Relaxed structures from a DFT study of one W atom on free-standing monolayer 1H-MoS2 with a 21.8° tilt boundary of pentagons and heptagons, with S-S bonds

They can include metastable forms and reference structures, such as a clean host or a free molecule. Learned potentials proposed many of the starting structures, and made any amorphous part.

A slab (Mo40S80W), relaxed in r2SCAN+rVV10:
121
Lattice="16.932 0 0 0 20.971 0 0 0 17" pbc="T T F"
S 3.711 0.103 6.907
S 6.702 1.039 6.875
S 15.333 1.303 6.911
S 4.322 3.138 6.904
S 12.778 3.071 6.936
S 7.373 4.017 6.947
S 15.835 4.259 6.936
S 10.334 5.008 6.941
S 1.909 5.157 6.928
S 13.315 6.102 6.945
S 10.855 8.198 6.912
S 2.423 8.275 6.906
S 13.932 9.028 6.879
S 5.502 9.07 6.886
S 13.849 11.853 6.88
S 5.439 11.95 6.885
S 10.743 12.712 6.916
S 2.351 12.76 6.917
S 13.13 14.751 6.949
S 10.149 15.928 6.941
S 15.622 16.526 6.906
S 7.173 16.96 6.938
S 12.544 17.775 6.922
S 4.038 17.958 6.92
S 15.006 19.399 6.9
S 6.565 19.91 6.882
S 12.356 20.963 6.936
S 9.804 1.777 6.983
S 1.367 2.037 6.966
S 4.908 6.117 6.951
S 7.983 7.195 6.967
S 16.444 7.286 6.954
S 8.392 10.49 6.983
S 16.852 10.464 6.974
S 16.34 13.603 6.955
S 7.851 13.8 6.965
S 4.751 14.931 6.954
S 1.73 15.947 6.957
S 9.659 19.25 7.009
S 0.971 19.41 7.042
Mo 10.562 0.045 8.5
Mo 1.99 0.244 8.5
Mo 13.497 1.437 8.5
Mo 4.868 1.468 8.5
Mo 7.998 2.272 8.5
Mo 16.511 2.595 8.499
Mo 10.966 3.282 8.5
Mo 2.552 3.452 8.5
Mo 5.547 4.411 8.5
Mo 13.982 4.45 8.5
Mo 8.562 5.416 8.5
Mo 0.133 5.579 8.5
Mo 11.491 6.407 8.5
Mo 3.077 6.499 8.5
Mo 6.161 7.432 8.5
Mo 14.599 7.417 8.5
Mo 0.657 8.728 8.5
Mo 9.11 8.684 8.501
Mo 12.229 9.288 8.501
Mo 3.786 9.364 8.501
Mo 6.5 10.513 8.501
Mo 14.941 10.457 8.501
Mo 12.15 11.599 8.501
Mo 3.741 11.662 8.501
Mo 0.6 12.217 8.501
Mo 9 12.297 8.501
Mo 14.482 13.47 8.501
Mo 6.035 13.605 8.501
Mo 11.312 14.496 8.501
Mo 2.937 14.567 8.501
Mo 16.915 15.32 8.501
Mo 8.386 15.567 8.501
Mo 13.774 16.393 8.501
Mo 5.327 16.648 8.501
Mo 2.252 17.741 8.5
Mo 10.773 17.651 8.501
Mo 16.213 18.147 8.501
Mo 7.835 18.657 8.501
Mo 13.255 19.392 8.5
Mo 4.704 19.602 8.5
W 16.115 20.7 8.5
S 9.804 1.778 10.017
S 1.366 2.037 10.034
S 4.908 6.117 10.049
S 7.983 7.194 10.034
S 16.444 7.286 10.046
S 8.392 10.49 10.018
S 16.852 10.464 10.027
S 16.34 13.603 10.047
S 7.851 13.8 10.037
S 4.751 14.932 10.048
S 1.73 15.948 10.045
S 9.659 19.251 9.992
S 0.971 19.41 9.958
S 3.711 0.103 10.093
S 6.702 1.039 10.126
S 15.333 1.304 10.088
S 4.321 3.138 10.096
S 12.778 3.071 10.064
S 7.373 4.017 10.053
S 15.835 4.259 10.063
S 10.334 5.008 10.059
S 1.909 5.157 10.071
S 13.315 6.102 10.055
S 10.855 8.197 10.088
S 2.423 8.275 10.095
S 13.932 9.027 10.122
S 5.502 9.07 10.115
S 5.439 11.95 10.116
S 13.849 11.853 10.121
S 10.743 12.712 10.086
S 2.351 12.76 10.084
S 13.13 14.751 10.053
S 10.149 15.928 10.061
S 15.622 16.526 10.095
S 7.173 16.96 10.064
S 12.544 17.776 10.079
S 4.038 17.958 10.081
S 15.006 19.4 10.101
S 6.565 19.91 10.118
S 12.356 20.963 10.065

A slab (Mo40S80W, net moment 4 μB), relaxed in r2SCAN+rVV10:
121
Lattice="16.932 0 0 0 20.971 0 0 0 17" pbc="T T F"
S 12.356 0.008 6.936
S 6.565 1.06 6.883
S 15.005 1.571 6.901
S 4.038 3.012 6.921
S 12.543 3.195 6.923
S 7.173 4.01 6.939
S 15.622 4.444 6.907
S 10.149 5.042 6.942
S 13.129 6.219 6.949
S 2.35 8.209 6.918
S 10.743 8.258 6.917
S 5.439 9.02 6.885
S 13.848 9.117 6.881
S 5.502 11.9 6.885
S 13.932 11.942 6.878
S 2.423 12.695 6.905
S 10.855 12.773 6.912
S 13.315 14.868 6.945
S 1.909 15.813 6.928
S 10.333 15.963 6.941
S 15.835 16.712 6.936
S 7.373 16.953 6.946
S 4.322 17.833 6.904
S 12.778 17.899 6.936
S 15.333 19.668 6.912
S 6.702 19.932 6.875
S 3.711 20.868 6.908
S 0.971 1.561 7.043
S 9.659 1.721 7.01
S 1.729 5.022 6.958
S 4.75 6.039 6.954
S 7.851 7.17 6.965
S 16.339 7.367 6.956
S 8.392 10.48 6.983
S 16.852 10.506 6.974
S 16.444 13.685 6.954
S 7.983 13.776 6.966
S 4.908 14.854 6.951
S 1.367 18.934 6.966
S 9.804 19.193 6.983
W 16.115 0.271 8.501
Mo 4.704 1.368 8.501
Mo 13.255 1.579 8.502
Mo 7.835 2.313 8.501
Mo 16.212 2.824 8.502
Mo 2.252 3.229 8.501
Mo 10.773 3.319 8.502
Mo 5.327 4.322 8.502
Mo 13.773 4.577 8.502
Mo 8.385 5.403 8.502
Mo 16.914 5.65 8.502
Mo 2.936 6.404 8.502
Mo 11.311 6.475 8.502
Mo 6.034 7.365 8.501
Mo 14.481 7.501 8.502
Mo 9 8.672 8.501
Mo 0.6 8.753 8.501
Mo 3.74 9.309 8.501
Mo 12.149 9.372 8.501
Mo 6.499 10.457 8.501
Mo 14.941 10.513 8.501
Mo 3.786 11.607 8.5
Mo 12.229 11.682 8.5
Mo 0.656 12.243 8.5
Mo 9.11 12.286 8.5
Mo 6.161 13.538 8.5
Mo 14.599 13.554 8.5
Mo 3.076 14.472 8.499
Mo 11.491 14.564 8.5
Mo 0.133 15.392 8.499
Mo 8.561 15.555 8.499
Mo 13.982 16.521 8.5
Mo 5.547 16.559 8.499
Mo 2.552 17.519 8.499
Mo 10.966 17.689 8.5
Mo 16.512 18.375 8.5
Mo 7.999 18.698 8.5
Mo 4.868 19.503 8.5
Mo 13.498 19.534 8.5
Mo 1.99 20.727 8.5
Mo 10.562 20.926 8.501
S 0.971 1.56 9.959
S 9.659 1.72 9.993
S 1.73 5.022 10.045
S 4.75 6.039 10.049
S 7.851 7.17 10.038
S 16.339 7.368 10.048
S 8.391 10.481 10.018
S 16.852 10.507 10.027
S 16.444 13.685 10.045
S 7.983 13.776 10.033
S 4.908 14.854 10.048
S 1.367 18.933 10.034
S 9.804 19.192 10.017
S 12.356 0.007 10.065
S 6.564 1.06 10.119
S 15.006 1.57 10.102
S 4.038 3.012 10.082
S 12.543 3.195 10.08
S 7.173 4.01 10.065
S 15.622 4.444 10.097
S 10.149 5.042 10.061
S 13.129 6.22 10.054
S 2.35 8.21 10.085
S 10.743 8.258 10.086
S 5.439 9.021 10.117
S 13.848 9.118 10.122
S 5.502 11.9 10.115
S 13.931 11.943 10.122
S 2.423 12.696 10.094
S 10.855 12.774 10.088
S 13.315 14.869 10.054
S 1.909 15.813 10.071
S 10.333 15.963 10.058
S 15.835 16.712 10.063
S 7.373 16.953 10.053
S 4.322 17.833 10.096
S 12.778 17.899 10.064
S 15.333 19.667 10.089
S 6.702 19.931 10.126
S 3.711 20.867 10.093

A slab (Mo40S80W, net moment 2 μB), relaxed in r2SCAN+rVV10:
121
Lattice="16.932 0 0 0 20.971 0 0 0 17" pbc="T T F"
S 3.704 0.101 6.908
S 6.694 1.038 6.874
S 15.326 1.3 6.911
S 4.315 3.136 6.903
S 12.771 3.068 6.936
S 7.367 4.016 6.945
S 15.828 4.256 6.936
S 10.327 5.006 6.941
S 1.903 5.155 6.927
S 13.308 6.1 6.944
S 10.849 8.197 6.911
S 2.417 8.273 6.905
S 13.927 9.026 6.878
S 5.495 9.069 6.885
S 5.432 11.949 6.886
S 13.842 11.851 6.881
S 10.736 12.71 6.917
S 2.344 12.761 6.918
S 13.123 14.748 6.95
S 10.142 15.925 6.942
S 15.615 16.524 6.908
S 7.167 16.96 6.94
S 12.537 17.772 6.923
S 4.032 17.957 6.921
S 14.999 19.397 6.901
S 6.559 19.91 6.883
S 12.349 20.96 6.936
S 9.796 1.774 6.983
S 1.36 2.035 6.966
S 4.903 6.115 6.95
S 7.978 7.194 6.966
S 16.438 7.283 6.953
S 8.384 10.489 6.983
S 16.848 10.462 6.974
S 16.333 13.601 6.956
S 7.844 13.799 6.966
S 4.745 14.931 6.955
S 1.723 15.947 6.958
S 9.654 19.245 7.009
S 0.964 19.407 7.043
Mo 10.555 0.04 8.501
Mo 1.984 0.242 8.501
Mo 13.49 1.434 8.5
Mo 4.861 1.466 8.5
Mo 7.991 2.272 8.5
Mo 16.505 2.593 8.499
Mo 10.959 3.279 8.499
Mo 2.546 3.45 8.499
Mo 5.541 4.41 8.499
Mo 13.975 4.447 8.499
Mo 8.555 5.414 8.499
Mo 0.127 5.576 8.499
Mo 11.485 6.405 8.499
Mo 3.071 6.497 8.499
Mo 6.155 7.431 8.499
Mo 14.594 7.414 8.499
Mo 0.651 8.724 8.499
Mo 9.104 8.684 8.499
Mo 12.225 9.286 8.5
Mo 3.779 9.362 8.5
Mo 6.492 10.511 8.5
Mo 14.936 10.455 8.5
Mo 12.143 11.596 8.501
Mo 3.734 11.661 8.501
Mo 0.594 12.217 8.501
Mo 8.993 12.295 8.501
Mo 14.475 13.467 8.502
Mo 6.028 13.604 8.502
Mo 11.305 14.493 8.502
Mo 2.93 14.566 8.502
Mo 16.908 15.318 8.502
Mo 8.379 15.565 8.502
Mo 13.767 16.39 8.502
Mo 5.321 16.647 8.502
Mo 10.767 17.647 8.502
Mo 2.246 17.74 8.502
Mo 16.206 18.145 8.502
Mo 7.83 18.658 8.502
Mo 13.248 19.389 8.502
Mo 4.698 19.601 8.501
W 16.108 20.698 8.501
S 9.796 1.775 10.016
S 1.36 2.036 10.034
S 4.902 6.115 10.048
S 7.977 7.194 10.032
S 16.438 7.282 10.045
S 8.384 10.488 10.018
S 16.848 10.461 10.026
S 16.333 13.601 10.048
S 7.844 13.798 10.038
S 4.745 14.93 10.05
S 1.723 15.947 10.046
S 9.654 19.247 9.994
S 0.964 19.408 9.96
S 3.704 0.102 10.094
S 6.694 1.04 10.126
S 15.326 1.302 10.089
S 4.315 3.137 10.095
S 12.77 3.069 10.063
S 7.367 4.017 10.053
S 15.828 4.257 10.062
S 10.327 5.006 10.057
S 1.903 5.155 10.07
S 13.308 6.1 10.053
S 10.849 8.196 10.087
S 2.417 8.272 10.093
S 13.927 9.025 10.122
S 5.495 9.068 10.114
S 13.842 11.849 10.122
S 5.432 11.947 10.116
S 10.736 12.709 10.086
S 2.344 12.76 10.085
S 13.123 14.748 10.054
S 10.143 15.925 10.062
S 15.615 16.524 10.097
S 7.167 16.96 10.065
S 12.538 17.773 10.081
S 4.032 17.958 10.083
S 14.999 19.398 10.102
S 6.559 19.911 10.12
S 12.349 20.961 10.065
